Relaxed structures from a DFT study of these cases:
- a Ga vacancy with added 3 H near the interface of amorphous HfO2 on amorphous InGa3Zn2O8
- a Ga vacancy near the interface of amorphous HfO2 on amorphous InGa3Zn2O8

They can include metastable forms and reference structures, such as a clean host or a free molecule. Learned potentials proposed many of the starting structures, and made any amorphous part.

A periodic cell (Ga29H3Hf40In10O160Zn20), relaxed in r2SCAN:
262
Lattice="11 0 0 0 11 0 0 0 25.96" pbc="T T T"
O 6.278 8.385 0.002
Ga 0.863 4.842 0.178
O 0.625 1.327 0.374
Ga 1.805 9.351 0.541
O 4.51 5.733 0.726
O 4.273 10.98 0.657
O 0.511 8.061 0.82
O 10.266 5.828 0.943
O 3.439 8.447 0.901
Zn 4.762 1.881 0.971
In 9.735 2.428 1.081
O 7.689 9.956 1.315
Zn 7.276 0.846 1.7
O 1.823 5.5 1.669
O 7.172 5.85 1.699
Zn 7.071 7.959 1.773
In 9.782 9.806 1.812
O 1.041 10.36 1.933
Ga 1.401 1.284 2.122
O 6.214 2.608 2.127
Zn 5.701 4.562 2.063
Ga 4.49 9.761 2.082
O 3.154 2.018 2.171
Ga 0.501 6.767 2.259
O 9.021 7.772 2.32
O 0.585 3.022 2.383
In 3.461 6.753 2.447
O 9.336 0.852 2.463
O 8.895 3.712 2.543
Ga 8.89 5.598 2.511
Zn 2.619 3.831 2.688
O 5.221 8.065 2.848
O 5.763 0.046 2.973
O 1.706 7.843 3.148
O 4.233 4.886 3.364
O 3.34 10.15 3.477
Zn 7.548 2.855 3.605
O 10.585 5.792 3.553
Zn 4.05 0.998 3.692
Ga 1.499 9.649 3.724
Ga 0.155 4.062 3.881
O 10.303 9.63 3.969
O 1.171 0.747 4.059
O 8.171 6.031 4.275
In 10.083 0.789 4.493
In 9.055 7.935 4.468
Ga 6.744 10.63 4.45
O 1.891 4.255 4.56
Ga 5.437 7.864 4.698
O 7.094 8.864 4.678
O 8.019 0.95 4.927
O 3.461 6.88 4.868
O 10.224 2.967 5.032
O 6.598 3.532 5.083
Ga 3.462 5.03 5.151
O 3.683 1.953 5.26
Ga 7.205 5.166 5.529
O 1.611 9.303 5.587
O 5.888 6.415 5.698
O 5.872 0.207 5.967
In 1.902 1.228 6.009
Ga 2.741 8.001 6.118
Zn 5.063 2.878 6.16
O 4.564 8.666 6.332
O 9.726 7.883 6.432
O 10.815 0.316 6.541
Zn 0.003 9.301 6.673
Ga 7.455 1.075 6.753
Ga 10.434 3.393 6.804
O 4.083 4.51 6.823
Ga 4.74 10.352 7.102
O 1.054 2.653 7.296
O 10.511 5.14 7.324
O 7.923 5.16 7.257
Zn 5.642 7.207 7.391
O 3.035 10.995 7.38
O 6.31 2.286 7.557
O 9.089 2.294 7.572
Ga 9.102 6.591 7.583
O 2.016 7.42 7.707
O 8.327 10.724 7.764
Ga 9.94 0.605 8.202
O 7.4 7.615 8.216
Zn 0.903 5.86 8.32
O 0.384 9.826 8.646
O 5.784 10.366 8.604
In 7.673 3.569 8.658
Ga 4.202 4.64 8.756
Ga 7.453 9.395 8.819
O 4.551 6.635 8.87
Ga 2.203 10.307 8.884
Zn 1.782 2.614 8.995
O 3.775 2.843 9.122
Zn 5.433 1.515 9.157
O 10.2 7.016 9.153
Ga 2.856 7.374 9.431
O 6.006 4.588 9.556
O 2.377 5.444 9.56
O 3.483 9.156 9.557
O 1.96 0.742 9.945
H 9.713 6.634 9.932
O 9.91 0.984 10.034
O 7.149 1.998 10.072
In 6.345 6.613 10.143
Ga 10.759 8.744 10.058
O 8.946 9.303 10.13
O 8.826 4.005 10.486
O 6.458 8.8 10.464
O 1.369 7.85 10.593
H 8.851 4.985 10.656
Ga 4.879 9.875 10.656
O 4.809 0.695 10.758
O 1.211 3.055 10.77
O 8.313 6.487 10.895
Ga 8.33 0.968 11.025
Zn 0.516 0.522 11.153
In 3.291 2.004 11.208
Ga 1.829 4.794 11.353
Zn 7.125 3.389 11.549
O 3.539 4.051 11.652
O 0.074 5.252 11.729
Ga 7.937 8.978 11.665
O 5.143 6.673 11.838
O 0.114 9.637 11.837
H 8.29 6.518 11.867
In 10.295 3.23 12.015
O 7.667 10.72 12.228
O 4.636 9.388 12.398
O 8.326 2.108 12.527
Ga 4.704 5.083 12.525
Ga 1.187 8.05 12.491
O 10.967 1.34 12.822
O 2.199 6.383 12.84
O 2.822 0.916 12.917
O 6.216 4.138 12.972
O 7.72 7.926 13.106
Zn 5.757 8.014 13.175
O 1.353 3.688 13.444
O 10.668 7.445 13.431
Zn 10.402 10.44 13.452
Zn 3.525 10.222 13.623
O 9.716 4.216 13.826
Hf 0.301 5.511 13.814
O 2.158 8.678 14.047
Hf 7.43 0.876 14.113
Hf 1.586 1.902 14.132
O 4.306 5.272 14.372
Zn 9.039 7.524 14.536
O 5.744 2.053 14.72
Hf 3.199 6.962 14.701
O 8.931 10.696 14.706
O 4.984 7.957 14.938
O 0.534 10.795 15.035
Hf 5.73 4.046 15.052
O 6.143 10.635 15.269
O 8.489 2.162 15.355
O 1.685 5.725 15.359
O 3.072 2.452 15.511
O 3.323 10.603 15.522
O 7.314 5.102 15.598
O 10.081 5.989 15.611
O 0.452 2.148 15.816
Hf 9.136 4.145 15.797
Hf 9.948 0.858 16.11
Hf 4.609 1.01 16.121
O 7.992 8.012 16.06
Hf 1.593 9.485 16.143
Hf 6.172 8.891 16.424
O 2.746 7.729 16.596
O 0.016 8.138 16.696
O 5.406 3.953 17.038
O 10.956 4.13 17.03
Hf 0.678 6.221 17.052
Hf 1.845 3.003 17.158
O 5.5 7.195 17.539
O 10.107 10.4 17.504
O 5.958 1.214 17.62
O 8.435 4.272 17.716
Hf 9.145 8.51 17.722
Hf 6.839 5.617 17.81
O 9.525 1.839 17.891
O 3.502 1.885 17.901
O 4.941 9.726 17.93
O 7.49 9.691 17.922
O 2.136 10.154 17.883
O 2.182 4.846 18.005
Hf 3.699 8.088 18.435
O 1.05 1.835 18.601
O 8.247 6.858 18.633
Hf 5.279 2.844 18.811
Hf 10.06 3.656 18.886
O 10.756 5.778 18.891
O 1.666 7.535 18.979
Hf 6.403 10.941 19.223
Hf 10.059 0.428 19.265
Hf 2.666 0.522 19.326
O 6.073 4.77 19.431
O 10.137 8.453 19.533
O 3.846 6.462 19.669
O 6.919 2.099 19.801
Hf 1.78 5.639 19.907
O 4.628 0.94 19.999
O 3.249 9.431 20.088
O 8.353 10.817 20.13
O 8.851 4.54 20.248
O 0.769 10.801 20.181
O 0.718 3.931 20.332
O 4.176 3.446 20.429
Hf 9.466 6.511 20.425
O 9.843 2.1 20.466
Hf 0.97 8.783 20.504
O 6.132 9.745 20.934
O 2.358 1.616 21.147
Hf 4.74 5.324 21.178
Hf 7.629 3.257 21.278
O 0.405 6.805 21.257
O 8.047 7.685 21.298
Hf 0.553 2.312 21.523
O 2.656 5.599 21.737
Hf 8.096 9.627 21.806
Hf 4.362 9.046 21.86
O 10.257 9.477 21.927
Hf 4.21 2.011 21.996
O 6.64 4.897 21.98
O 5.292 7.181 22.013
O 2.278 8.443 22.148
O 6.229 2.14 22.498
O 9.144 5.719 22.46
O 4.22 10.963 22.517
O 8.704 2.812 22.939
O 4.238 3.973 22.896
Hf 7.239 6.671 22.933
O 0.474 3.482 23.128
Hf 1.625 6.763 23.066
O 0.419 0.937 23.224
O 7.199 8.7 23.487
O 8.658 10.764 23.488
Hf 10.652 10.155 23.733
Hf 9.65 4.385 23.868
O 3.166 1.715 24.021
O 0.314 8.202 23.957
O 4.273 8.92 24.009
Hf 7.105 2.197 24.395
O 3.095 6.355 24.399
O 0.31 5.79 24.51
O 5.789 5.958 24.457
Hf 3.917 10.859 24.551
O 6.063 0.308 24.686
Hf 1.264 2.173 24.657
O 8.471 6.569 24.725
Hf 4.136 4.475 24.78
O 1.914 10.29 24.943
O 8.023 3.927 25.054
Hf 7.488 9.953 25.144
Hf 4.628 7.45 25.344
O 5.42 2.999 25.395
Hf 10.182 7.355 25.387
O 10.668 3.492 25.52
O 2.326 3.816 25.471
O 9.593 9.413 25.502
Zn 7.193 5.481 25.799
O 8.206 1.275 25.88

A periodic cell (Ga29H3Hf40In10O160Zn20), relaxed in r2SCAN:
262
Lattice="11 0 0 0 11 0 0 0 25.96" pbc="T T T"
Ga 0.86 4.839 0.181
O 0.62 1.322 0.365
Ga 1.806 9.34 0.531
O 4.508 5.731 0.714
O 4.281 10.979 0.651
O 0.55 8.017 0.791
O 10.258 5.816 0.94
O 3.446 8.447 0.893
Zn 4.758 1.881 0.973
In 9.726 2.425 1.077
O 7.671 9.959 1.314
Zn 7.265 0.846 1.712
O 1.822 5.491 1.671
O 7.169 5.849 1.685
Zn 7.071 7.954 1.768
In 9.767 9.812 1.81
O 1.022 10.345 1.911
Ga 1.39 1.278 2.116
O 6.206 2.602 2.132
Zn 5.708 4.56 2.07
Ga 4.492 9.761 2.08
O 3.146 2.012 2.166
Ga 0.493 6.755 2.259
O 9.03 7.775 2.293
O 0.578 3.018 2.374
In 3.455 6.755 2.437
O 9.325 0.85 2.459
O 8.872 3.696 2.534
Ga 8.886 5.578 2.496
Zn 2.621 3.827 2.683
O 5.219 8.063 2.835
O 5.75 0.045 2.991
O 1.693 7.834 3.148
O 4.234 4.893 3.357
O 10.574 5.773 3.548
O 3.323 10.144 3.457
Zn 7.544 2.835 3.621
Zn 4.032 0.992 3.69
Ga 1.481 9.642 3.708
Ga 0.163 4.05 3.887
O 1.161 0.732 4.041
O 10.299 9.618 3.954
O 8.143 6.035 4.232
In 10.072 0.77 4.49
O 1.9 4.256 4.547
In 9.042 7.926 4.452
Ga 6.724 10.63 4.475
Ga 5.431 7.864 4.688
O 7.086 8.864 4.665
O 8.005 0.95 4.925
O 3.467 6.897 4.861
O 10.23 2.934 5.015
O 6.592 3.533 5.091
Ga 3.462 5.045 5.144
O 3.677 1.91 5.281
Ga 7.21 5.173 5.511
O 1.615 9.326 5.578
O 5.89 6.418 5.689
O 5.886 0.193 6.016
In 1.898 1.143 6.007
Ga 2.75 8.024 6.113
Zn 5.054 2.865 6.161
O 4.571 8.681 6.328
O 9.686 7.872 6.415
O 10.793 0.259 6.521
Zn 0.003 9.246 6.67
Ga 7.475 1.077 6.77
Ga 10.447 3.338 6.792
O 4.087 4.515 6.807
O 7.962 5.172 7.215
Ga 4.745 10.351 7.151
O 1.036 2.549 7.303
O 10.567 5.084 7.257
Zn 5.639 7.218 7.372
O 3.03 10.972 7.413
O 9.072 2.237 7.536
O 6.309 2.283 7.572
Ga 9.185 6.548 7.609
O 2.006 7.456 7.691
O 8.309 10.69 7.782
Ga 9.946 0.537 8.195
O 7.364 7.572 8.286
Zn 0.832 5.92 8.368
In 7.692 3.604 8.602
Ga 4.195 4.685 8.732
O 0.339 9.804 8.659
O 5.777 10.302 8.662
O 4.527 6.665 8.849
Ga 7.458 9.364 8.836
Ga 2.159 10.3 8.905
Zn 1.778 2.625 8.989
O 3.767 2.899 9.126
O 10.216 6.911 9.12
Zn 5.43 1.666 9.212
Ga 2.84 7.391 9.409
O 6.037 4.661 9.497
O 2.373 5.468 9.55
O 3.454 9.167 9.575
O 1.917 0.744 9.961
O 9.862 0.931 10.023
Ga 10.701 8.53 9.954
O 7.126 2.214 10.143
In 6.337 6.655 10.098
O 8.935 9.199 10.148
O 9.108 3.95 10.248
H 9.679 4.734 10.175
O 6.474 8.794 10.524
O 1.365 7.838 10.59
Ga 4.885 9.914 10.599
O 4.785 0.735 10.72
O 1.247 3.095 10.769
Ga 8.303 1.127 11.002
Zn 0.447 0.391 11.113
In 3.252 2.022 11.217
H 8.997 6.109 11.232
Ga 1.844 4.855 11.331
O 8.048 6.099 11.455
Zn 7.39 3.704 11.59
O 3.535 4.07 11.672
O 0.052 5.245 11.731
Ga 7.93 9.142 11.698
O 5.185 6.66 11.834
O 0.058 9.58 11.859
In 10.41 3.182 12.071
O 7.618 10.864 12.201
H 7.934 6.777 12.254
O 4.649 9.431 12.359
O 8.421 2.227 12.508
Ga 4.745 5.064 12.515
Ga 1.159 8.062 12.478
O 0.036 1.278 12.808
O 2.174 6.378 12.829
O 2.893 0.947 12.953
O 6.25 4.136 13.006
Zn 5.726 8.042 13.136
O 7.743 7.958 13.06
O 10.653 7.422 13.435
O 1.317 3.649 13.466
Zn 10.417 10.426 13.465
Zn 3.542 10.222 13.612
O 9.723 4.227 13.848
Hf 0.306 5.504 13.831
O 2.158 8.679 14.028
Hf 7.422 0.94 14.114
Hf 1.608 1.862 14.159
O 4.308 5.288 14.359
Zn 9.091 7.568 14.569
O 5.741 2.08 14.745
Hf 3.198 6.97 14.686
O 8.921 10.736 14.675
O 4.988 7.98 14.912
Hf 5.724 4.073 15.065
O 0.529 10.792 15.05
O 6.162 10.664 15.256
O 8.489 2.19 15.361
O 1.692 5.734 15.362
O 3.079 2.469 15.528
O 3.322 10.617 15.51
O 7.309 5.133 15.616
O 10.089 6.005 15.63
O 0.465 2.131 15.841
Hf 9.131 4.173 15.808
O 8.003 8.06 16.036
Hf 9.941 0.867 16.114
Hf 4.608 1.021 16.131
Hf 1.605 9.489 16.145
Hf 6.17 8.912 16.414
O 2.76 7.737 16.587
O 0.021 8.152 16.696
O 10.959 4.136 17.029
O 5.406 3.971 17.054
Hf 0.688 6.233 17.062
Hf 1.845 3.008 17.17
O 5.508 7.21 17.528
O 10.085 10.411 17.506
O 5.961 1.224 17.624
O 8.43 4.277 17.726
Hf 9.142 8.52 17.73
Hf 6.833 5.622 17.823
O 9.526 1.848 17.894
O 3.503 1.889 17.91
O 4.93 9.743 17.905
O 7.476 9.687 17.929
O 2.129 10.169 17.881
O 2.185 4.855 18.007
Hf 3.706 8.091 18.433
O 1.049 1.843 18.617
O 8.248 6.866 18.625
Hf 5.28 2.85 18.82
Hf 10.062 3.663 18.888
O 10.756 5.784 18.889
O 1.67 7.537 18.968
Hf 6.408 10.953 19.23
Hf 10.067 0.439 19.268
Hf 2.668 0.528 19.334
O 6.075 4.774 19.446
O 10.143 8.458 19.53
O 3.853 6.469 19.669
O 6.922 2.102 19.803
Hf 1.785 5.644 19.91
O 4.631 0.944 20.002
O 3.253 9.434 20.081
O 8.358 10.822 20.127
O 8.85 4.546 20.246
O 0.773 10.803 20.182
O 0.718 3.941 20.332
O 4.173 3.451 20.433
Hf 9.471 6.514 20.427
O 9.842 2.109 20.47
Hf 0.975 8.787 20.503
O 6.137 9.752 20.935
O 2.358 1.623 21.149
Hf 4.743 5.327 21.187
Hf 7.633 3.261 21.282
O 0.411 6.81 21.251
O 8.05 7.689 21.291
Hf 0.553 2.323 21.527
O 2.659 5.605 21.738
Hf 8.105 9.63 21.806
Hf 4.364 9.049 21.859
O 10.262 9.482 21.923
Hf 4.21 2.017 22.003
O 6.644 4.899 21.986
O 5.299 7.186 22.011
O 2.279 8.446 22.146
O 9.152 5.723 22.448
O 6.229 2.143 22.495
O 4.215 10.965 22.513
O 8.703 2.821 22.944
O 4.239 3.977 22.898
Hf 7.247 6.674 22.93
O 0.472 3.491 23.128
Hf 1.624 6.765 23.07
O 0.421 0.941 23.219
O 7.221 8.698 23.488
O 8.666 10.766 23.489
Hf 10.658 10.157 23.735
Hf 9.643 4.399 23.88
O 0.302 8.199 23.948
O 3.166 1.716 24.02
O 4.28 8.921 24.003
Hf 7.103 2.194 24.396
O 5.792 5.959 24.448
O 3.098 6.36 24.393
O 0.312 5.791 24.512
Hf 3.915 10.859 24.548
O 6.06 0.305 24.671
Hf 1.26 2.178 24.655
O 8.485 6.53 24.712
Hf 4.135 4.477 24.787
O 1.913 10.282 24.934
O 8.026 3.911 25.072
Hf 7.489 9.962 25.147
Hf 4.635 7.451 25.34
O 5.418 2.997 25.394
Hf 10.181 7.355 25.391
O 10.667 3.489 25.517
O 2.325 3.817 25.47
O 9.598 9.411 25.509
Zn 7.184 5.47 25.791
O 8.198 1.258 25.874
O 6.29 8.378 25.948

A periodic cell (Ga29H3Hf40In10O160Zn20, charge +3, net moment 1 μB), relaxed in r2SCAN:
262
Lattice="11 0 0 0 11 0 0 0 25.96" pbc="T T T"
O 8.342 1.414 0.048
O 6.387 8.369 0.014
Ga 0.932 4.924 0.163
O 0.815 1.422 0.477
Ga 1.971 9.41 0.621
O 4.657 5.743 0.721
O 4.543 10.957 0.718
Zn 5.036 1.857 0.881
O 3.551 8.436 0.903
O 10.415 5.908 0.969
O 0.483 8.295 1.006
In 9.936 2.471 1.137
O 7.946 9.887 1.291
O 1.967 5.74 1.552
O 7.356 5.86 1.701
Zn 7.607 0.767 1.754
Zn 7.237 7.967 1.76
In 9.996 9.761 1.94
Zn 2.837 3.962 1.99
Zn 5.864 4.618 2.007
O 3.428 2.095 2.075
O 1.381 10.455 2.068
Ga 1.688 1.377 2.163
Ga 4.828 9.925 2.236
Ga 0.699 6.909 2.339
O 6.24 2.722 2.416
In 3.695 6.851 2.448
O 9.142 7.749 2.434
O 9.618 0.842 2.485
O 0.942 3.211 2.454
O 9.106 3.745 2.607
Ga 9.078 5.644 2.552
O 5.479 8.174 2.873
O 6.173 0.167 2.996
O 4.232 4.832 3.152
O 1.983 7.935 3.267
Zn 4.805 1.672 3.533
O 10.803 5.874 3.593
O 3.767 10.403 3.642
Zn 7.756 2.986 3.749
Ga 2.014 9.834 3.757
Ga 0.424 4.179 3.957
O 1.419 0.942 4.076
O 10.33 9.69 4.154
O 8.306 5.987 4.338
In 10.314 0.865 4.532
In 9.065 7.959 4.533
Ga 6.996 10.814 4.604
O 3.96 6.78 4.733
Ga 5.697 7.892 4.759
O 7.246 9.037 4.835
O 8.245 1.196 4.917
O 4.146 2.74 5.021
Ga 3.768 4.802 4.963
O 10.497 3.062 5.125
O 1.948 4.395 5.087
O 7.104 3.55 5.523
In 2.281 1.994 5.632
O 1.913 9.372 5.563
Ga 7.552 5.312 5.842
Ga 2.972 7.926 5.787
O 5.949 0.68 5.868
O 6.304 6.64 5.994
O 4.721 8.825 6.209
Zn 0.086 9.354 6.247
O 9.896 7.827 6.405
O 10.969 0.384 6.537
Zn 5.378 3.113 6.49
Ga 7.669 1.646 6.704
Ga 4.747 10.609 6.761
O 3.144 0.516 6.95
Ga 10.627 3.416 6.931
O 4.133 4.609 6.923
Zn 1.955 5.03 7.178
O 2.286 6.978 7.162
O 1.4 2.893 7.292
O 8.348 5.389 7.548
O 8.244 10.965 7.508
O 0.004 5.105 7.583
Ga 9.854 6.51 7.619
Zn 5.837 7.606 7.561
O 9.304 2.408 7.741
Ga 9.932 0.578 8.033
O 6.603 2.55 7.956
Ga 2.123 10.48 8.113
O 0.708 9.349 8.155
O 5.516 10.717 8.439
O 7.31 8.243 8.769
O 3.362 9.226 8.769
Ga 7.224 10.095 8.806
Zn 2.243 2.332 8.869
Ga 4.405 4.806 8.857
O 4.691 6.851 8.925
Ga 2.906 7.373 8.852
Zn 5.422 1.566 9.145
In 7.87 4.006 9.141
H 8.835 7.947 9.117
O 4.047 2.941 9.318
O 2.573 5.359 9.299
O 9.81 7.659 9.278
O 10.315 0.014 9.733
O 2.167 0.514 9.655
O 6.058 4.875 9.652
Ga 0.007 9.235 9.83
O 1.628 7.722 10.215
O 7.595 0.064 10.322
Ga 3.957 10.025 10.335
H 1.176 6.884 10.378
In 6.429 6.951 10.352
O 1.458 2.934 10.585
O 8.479 2.921 10.781
O 8.265 5.677 10.784
O 4.774 0.746 10.861
Ga 1.866 4.689 10.915
O 5.52 9.114 10.922
Zn 0.787 1.073 11.056
Ga 8.699 1.226 11.402
In 9.77 6.886 11.427
In 3.5 2.33 11.454
O 8.18 8.403 11.598
Ga 6.28 10.754 11.644
O 10.998 8.809 11.709
O 3.459 4.359 11.835
O 0.558 5.704 11.796
O 2.846 9.681 11.778
Zn 7.836 4.142 12.238
O 10.293 0.843 12.296
O 5.892 6.672 12.303
Ga 1.853 8.266 12.344
O 8.196 9.354 12.509
O 7.31 1.011 12.661
O 2.248 1.196 12.687
Ga 4.792 5.278 12.719
O 3.207 7.035 12.771
Zn 5.151 8.365 12.926
O 6.069 3.913 13.019
Zn 10.127 10.062 13.069
O 5.325 10.417 13.228
Zn 3.397 10.681 13.354
O 0.895 3.326 13.585
O 9.851 7.039 13.565
O 9.18 4.317 13.656
Hf 0.108 5.044 13.78
H 10.471 7.671 13.973
Hf 1.028 1.516 14.345
O 1.597 8.384 14.253
Hf 6.465 0.692 14.509
O 4.314 5.212 14.565
Hf 3.236 6.947 14.823
O 10.906 10.552 14.829
Zn 8.433 6.483 14.877
O 4.988 8.008 14.872
O 4.782 1.927 14.956
Hf 5.703 3.785 15.11
O 1.534 5.708 15.107
O 7.96 10.545 15.101
O 2.525 10.832 15.053
O 10.145 1.981 15.204
O 7.387 2.411 15.26
O 7.24 5.099 15.587
O 10.036 5.469 15.64
Hf 8.972 3.645 15.727
O 5.304 10.491 15.769
O 2.123 2.165 15.901
Hf 9.393 0.375 16.131
O 7.913 7.803 16.127
Hf 1.313 9.419 16.106
Hf 3.892 0.767 16.445
Hf 6.147 8.78 16.475
O 2.677 7.863 16.626
O 10.881 7.854 16.626
Hf 0.551 5.953 16.922
O 10.95 3.737 17.067
O 5.412 3.941 17.116
O 5.399 7.055 17.408
O 10.52 10.213 17.4
Hf 1.755 3.017 17.647
O 8.368 4.098 17.633
O 2.566 10.431 17.581
O 5.699 1.087 17.69
Hf 9.163 8.345 17.735
O 9.297 1.56 17.823
Hf 6.778 5.537 17.756
O 7.754 9.836 17.75
O 2.169 4.996 17.905
O 3.429 1.979 18.166
O 5.221 9.412 18.269
Hf 3.713 7.996 18.461
O 8.214 6.774 18.639
O 0.879 1.552 18.677
Hf 5.323 2.789 18.838
Hf 9.893 3.469 18.843
O 10.71 5.692 18.817
O 1.681 7.589 19.055
Hf 10.151 0.287 19.205
Hf 6.455 10.888 19.224
Hf 2.717 0.39 19.482
O 6.117 4.743 19.463
O 10.127 8.398 19.538
O 3.839 6.375 19.636
O 6.976 2.056 19.8
Hf 1.761 5.657 19.88
O 0.856 3.774 20.047
O 4.664 0.874 20.112
O 3.272 9.419 20.089
O 8.421 10.742 20.13
O 8.877 4.457 20.249
O 0.84 10.646 20.195
O 9.888 1.987 20.421
Hf 9.457 6.442 20.405
O 4.245 3.396 20.475
Hf 0.963 8.688 20.607
O 6.196 9.76 21.001
O 2.376 1.583 21.2
Hf 4.775 5.288 21.172
Hf 7.62 3.222 21.312
O 0.407 6.697 21.266
O 8.082 7.655 21.289
Hf 0.581 2.317 21.495
O 2.666 5.53 21.697
Hf 8.143 9.609 21.81
Hf 4.434 9.039 21.88
Hf 4.275 1.987 22.03
O 6.671 4.879 21.994
O 5.321 7.164 21.999
O 10.314 9.382 21.975
O 2.361 8.365 22.145
O 9.164 5.679 22.441
O 6.287 2.134 22.553
O 4.253 10.955 22.577
O 8.81 2.788 22.915
O 4.294 3.976 22.913
Hf 7.292 6.652 22.926
O 0.594 3.505 23.081
Hf 1.734 6.702 23.084
O 0.493 0.955 23.271
O 7.238 8.683 23.482
O 8.722 10.783 23.478
Hf 10.726 10.146 23.731
Hf 9.757 4.386 23.833
O 0.53 8.233 24.047
O 4.358 8.926 24.024
O 3.305 1.753 24.107
Hf 7.282 2.182 24.406
O 3.209 6.317 24.393
O 0.38 5.803 24.49
O 5.896 5.959 24.465
Hf 4.061 10.864 24.605
O 6.228 0.322 24.728
Hf 1.389 2.173 24.681
O 8.604 6.66 24.711
Hf 4.277 4.476 24.785
O 8.139 3.981 24.994
Hf 7.6 9.882 25.126
O 2.079 10.386 25.052
O 5.618 3.039 25.43
Hf 10.302 7.398 25.41
Hf 4.721 7.466 25.356
O 9.684 9.408 25.413
O 10.795 3.517 25.515
O 2.461 3.844 25.622
Zn 7.352 5.538 25.784
